Relaxed structures from a DFT study of the Σ13 (510)[001] symmetric tilt grain boundary in fcc Al

They can include metastable forms and reference structures, such as a clean host or a free molecule. Learned potentials proposed many of the starting structures, and made any amorphous part.

The boundary's supercell (Al206), relaxed in r2SCAN:
206
Lattice="11.984 0 0 0 10.1844 0 0 0 27.3918" pbc="T T T"
Al 7.009 7.83 0.059
Al 10.967 7.83 0.059
Al 2.996 7.851 0.065
Al 8.988 5.894 0.426
Al 0.981 5.908 0.459
Al 5.011 5.908 0.459
Al 7.011 3.961 0.835
Al 10.965 3.961 0.835
Al 2.996 3.961 0.86
Al 8.988 1.994 1.244
Al 0.982 1.986 1.253
Al 5.01 1.986 1.253
Al 2.996 0.021 1.624
Al 7.004 0.015 1.635
Al 10.972 0.015 1.635
Al 0.982 8.229 2.007
Al 5.01 8.229 2.006
Al 8.988 8.225 2.031
Al 2.996 6.263 2.413
Al 7.02 6.258 2.429
Al 10.957 6.258 2.429
Al 0.977 4.311 2.808
Al 5.015 4.311 2.808
Al 8.988 4.326 2.848
Al 2.996 2.362 3.196
Al 7.009 2.4 3.205
Al 10.968 2.4 3.205
Al 0.991 0.413 3.567
Al 5.001 0.412 3.567
Al 8.988 0.443 3.577
Al 2.996 8.637 3.886
Al 6.997 8.628 3.947
Al 10.979 8.628 3.947
Al 0.963 6.61 4.318
Al 5.03 6.61 4.318
Al 8.988 6.615 4.453
Al 2.996 4.626 4.792
Al 7.006 4.677 4.894
Al 10.97 4.677 4.895
Al 1.001 2.748 5.19
Al 4.991 2.748 5.189
Al 8.988 2.868 5.328
Al 2.996 0.828 5.524
Al 7.008 0.91 5.489
Al 10.968 0.91 5.489
Al 1.023 8.99 5.821
Al 4.969 8.99 5.821
Al 8.988 9.005 5.827
Al 2.996 6.983 6.039
Al 6.936 7.021 6.276
Al 11.041 7.022 6.276
Al 1.003 4.959 6.791
Al 4.99 4.959 6.791
Al 8.989 5.3 7.272
Al 2.997 3.156 7.394
Al 0.992 1.207 7.469
Al 5.001 1.207 7.469
Al 8.988 1.195 7.498
Al 7.028 3.234 7.466
Al 10.948 3.233 7.466
Al 6.982 9.45 7.541
Al 10.994 9.45 7.541
Al 2.996 9.317 7.648
Al 1.522 7.075 8.204
Al 4.47 7.075 8.203
Al 7.192 7.202 8.883
Al 10.785 7.202 8.883
Al 8.988 9.277 9.298
Al 0.951 9.384 9.369
Al 5.041 9.384 9.369
Al 2.996 1.163 9.466
Al 6.984 1.19 9.492
Al 10.992 1.19 9.492
Al 1.039 3.201 9.517
Al 4.953 3.2 9.517
Al 8.988 3.12 9.586
Al 2.997 5.221 9.884
Al 7.009 4.925 10.131
Al 10.967 4.924 10.131
Al 8.988 6.933 10.813
Al 0.941 6.992 10.75
Al 5.051 6.992 10.75
Al 2.996 8.963 11.094
Al 7.015 8.976 11.159
Al 10.961 8.976 11.159
Al 8.988 0.79 11.432
Al 1.011 0.852 11.454
Al 4.981 0.852 11.454
Al 2.996 2.808 11.662
Al 6.99 2.717 11.769
Al 10.986 2.717 11.769
Al 1.003 4.634 12.087
Al 4.989 4.635 12.086
Al 8.988 4.604 12.153
Al 2.996 6.59 12.552
Al 6.984 6.575 12.637
Al 10.992 6.575 12.637
Al 1.008 8.601 13.026
Al 4.984 8.601 13.026
Al 8.988 8.581 13.053
Al 2.996 0.4 13.375
Al 6.985 0.383 13.399
Al 10.991 0.383 13.399
Al 8.988 2.333 13.761
Al 1.017 2.354 13.755
Al 4.975 2.354 13.755
Al 2.996 4.29 14.121
Al 6.972 4.276 14.155
Al 11.003 4.276 14.155
Al 1.019 6.223 14.531
Al 4.973 6.223 14.531
Al 8.988 6.224 14.556
Al 2.996 8.19 14.94
Al 6.974 8.198 14.949
Al 11.002 8.198 14.949
Al 1.012 10.169 15.331
Al 4.98 10.17 15.331
Al 8.988 10.163 15.32
Al 2.996 1.959 15.726
Al 6.974 1.955 15.702
Al 11.002 1.955 15.703
Al 1.027 3.927 16.125
Al 4.964 3.927 16.125
Al 8.988 3.921 16.109
Al 2.996 5.858 16.544
Al 6.969 5.873 16.504
Al 11.007 5.873 16.504
Al 1.016 7.785 16.901
Al 4.975 7.785 16.901
Al 8.988 7.823 16.892
Al 2.996 9.741 17.273
Al 6.983 9.772 17.263
Al 10.993 9.772 17.263
Al 8.988 1.547 17.582
Al 1.005 1.556 17.643
Al 4.987 1.556 17.643
Al 6.954 3.575 18.014
Al 11.021 3.575 18.014
Al 2.996 3.57 18.149
Al 8.988 5.559 18.488
Al 1.014 5.507 18.591
Al 4.978 5.507 18.59
Al 6.993 7.437 18.885
Al 10.982 7.437 18.885
Al 2.996 7.317 19.023
Al 1.016 9.274 19.185
Al 4.976 9.274 19.185
Al 8.988 9.356 19.219
Al 2.996 1.179 19.523
Al 7.015 1.195 19.516
Al 10.961 1.194 19.517
Al 8.988 3.202 19.735
Al 0.943 3.163 19.972
Al 5.048 3.163 19.972
Al 6.994 5.225 20.487
Al 10.981 5.225 20.487
Al 2.995 4.884 20.968
Al 8.987 7.029 21.09
Al 0.99 0.735 21.237
Al 5.002 0.735 21.237
Al 1.036 6.951 21.162
Al 4.956 6.951 21.162
Al 2.996 8.99 21.194
Al 6.983 8.977 21.165
Al 10.992 8.977 21.165
Al 8.988 0.867 21.343
Al 7.513 3.109 21.899
Al 10.462 3.109 21.9
Al 1.199 2.982 22.579
Al 4.792 2.982 22.579
Al 2.996 0.907 22.993
Al 6.943 0.8 23.065
Al 11.033 0.8 23.065
Al 7.031 6.984 23.213
Al 10.945 6.984 23.213
Al 0.992 8.995 23.188
Al 5 8.995 23.188
Al 8.988 9.021 23.162
Al 2.996 7.065 23.282
Al 8.987 4.963 23.58
Al 1.017 5.26 23.827
Al 4.975 5.26 23.827
Al 6.933 3.192 24.446
Al 11.043 3.193 24.446
Al 2.996 3.251 24.509
Al 8.988 1.221 24.79
Al 1.023 1.208 24.854
Al 4.969 1.208 24.855
Al 7.003 9.332 25.15
Al 10.973 9.332 25.15
Al 2.996 9.394 25.128
Al 8.988 7.376 25.358
Al 0.998 7.468 25.465
Al 4.994 7.468 25.465
Al 6.995 5.55 25.782
Al 10.981 5.55 25.782
Al 2.996 5.581 25.849
Al 8.988 3.595 26.247
Al 0.992 3.609 26.333
Al 5 3.609 26.333
Al 2.996 1.603 26.749
Al 7 1.583 26.722
Al 10.976 1.583 26.722
Al 0.993 9.801 27.095
Al 4.999 9.801 27.095
Al 8.988 9.785 27.071

The cleaved cell (Al68), relaxed in r2SCAN with forces of up to 0.12 eV/Å left:
68
Lattice="3.9947 0 0 0 10.1844 0 0 0 40.3918" pbc="T T F"
Al 2.999 9.626 6.874
Al 1.002 1.327 7.148
Al 2.999 3.302 7.52
Al 1.002 5.25 7.887
Al 2.999 7.22 8.189
Al 1.002 9.166 8.734
Al 2.999 0.97 9.162
Al 1.002 2.918 9.518
Al 2.999 4.868 9.887
Al 1.002 6.81 10.255
Al 2.999 8.744 10.696
Al 1.002 0.532 11.117
Al 2.999 2.511 11.523
Al 1.002 4.461 11.915
Al 2.999 6.405 12.285
Al 1.002 8.356 12.691
Al 2.999 0.14 13.088
Al 1.002 2.121 13.481
Al 2.999 4.091 13.887
Al 1.002 6.042 14.284
Al 2.999 7.99 14.66
Al 1.002 9.941 15.032
Al 2.999 1.737 15.419
Al 1.002 3.728 15.855
Al 2.999 5.683 16.3
Al 1.002 7.59 16.67
Al 2.999 9.529 16.99
Al 1.002 1.347 17.313
Al 2.999 3.37 17.792
Al 1.002 5.337 18.387
Al 2.999 7.162 18.823
Al 1.002 9.094 18.967
Al 2.999 0.992 19.208
Al 1.002 2.989 19.634
Al 2.999 4.817 20.627
Al 1.002 0.695 20.978
Al 1.002 6.855 21.024
Al 2.999 8.909 20.989
Al 1.002 3.091 22.248
Al 2.999 1.053 22.716
Al 1.002 9.136 22.999
Al 2.999 7.192 23.154
Al 1.002 5.378 23.595
Al 2.999 3.435 24.113
Al 1.002 1.403 24.589
Al 2.999 9.59 24.935
Al 1.002 7.642 25.29
Al 2.999 5.723 25.649
Al 1.002 3.791 26.106
Al 2.999 1.805 26.523
Al 1.002 10.012 26.908
Al 2.999 8.035 27.286
Al 1.002 6.081 27.69
Al 2.999 4.14 28.096
Al 1.002 2.182 28.484
Al 2.999 0.233 28.878
Al 1.002 8.434 29.273
Al 2.999 6.466 29.693
Al 1.002 4.534 30.144
Al 2.999 2.595 30.512
Al 1.002 0.644 30.89
Al 2.999 8.883 31.236
Al 1.002 6.9 31.663
Al 2.999 4.95 32.206
Al 1.002 2.984 32.501
Al 2.999 1.033 32.882
Al 1.002 9.254 33.261
Al 2.999 7.366 33.517

The cleaved cell (Al68), relaxed in r2SCAN under constraints:
68
Lattice="3.9947 0 0 0 10.1844 0 0 0 40.3918" pbc="T T F"
Al 2.996 9.681 6.934
Al 0.999 1.374 7.211
Al 2.996 3.347 7.581
Al 0.999 5.298 7.948
Al 2.996 7.272 8.26
Al 0.999 9.217 8.797
Al 2.996 1.014 9.227
Al 0.999 2.962 9.58
Al 2.996 4.915 9.949
Al 0.999 6.859 10.319
Al 2.996 8.793 10.762
Al 0.999 0.575 11.18
Al 2.996 2.555 11.583
Al 0.999 4.508 11.967
Al 2.996 6.456 12.347
Al 0.999 8.408 12.758
Al 2.996 0.187 13.162
Al 0.999 2.169 13.544
Al 2.996 4.144 13.932
Al 0.999 6.083 14.32
Al 2.996 8.031 14.727
Al 0.999 10.002 15.103
Al 2.996 1.799 15.484
Al 0.999 3.774 15.896
Al 2.996 5.716 16.344
Al 0.999 7.629 16.696
Al 2.996 9.579 17.048
Al 0.999 1.391 17.388
Al 2.996 3.417 17.851
Al 0.999 5.366 18.371
Al 2.996 7.18 18.824
Al 0.999 9.129 18.971
Al 2.996 1.047 19.249
Al 0.999 3.084 19.711
Al 0.999 6.846 20.946
Al 0.999 0.685 20.969
Al 2.996 8.912 20.97
Al 2.996 4.814 21.306
Al 0.999 2.981 22.308
Al 2.996 0.987 22.718
Al 0.999 9.097 22.968
Al 2.996 7.163 23.125
Al 0.999 5.336 23.55
Al 2.996 3.385 24.109
Al 0.999 1.345 24.587
Al 2.996 9.534 24.909
Al 0.999 7.585 25.238
Al 2.996 5.681 25.612
Al 0.999 3.737 26.05
Al 2.996 1.755 26.474
Al 0.999 9.954 26.86
Al 2.996 7.99 27.229
Al 0.999 6.041 27.628
Al 2.996 4.094 28.036
Al 0.999 2.136 28.429
Al 2.996 0.187 28.825
Al 0.999 8.387 29.216
Al 2.996 6.42 29.634
Al 0.999 4.488 30.079
Al 2.996 2.55 30.449
Al 0.999 0.602 30.828
Al 2.996 8.842 31.176
Al 0.999 6.856 31.6
Al 2.996 4.908 32.141
Al 0.999 2.938 32.442
Al 2.996 0.99 32.823
Al 0.999 9.211 33.202
Al 2.996 7.325 33.457
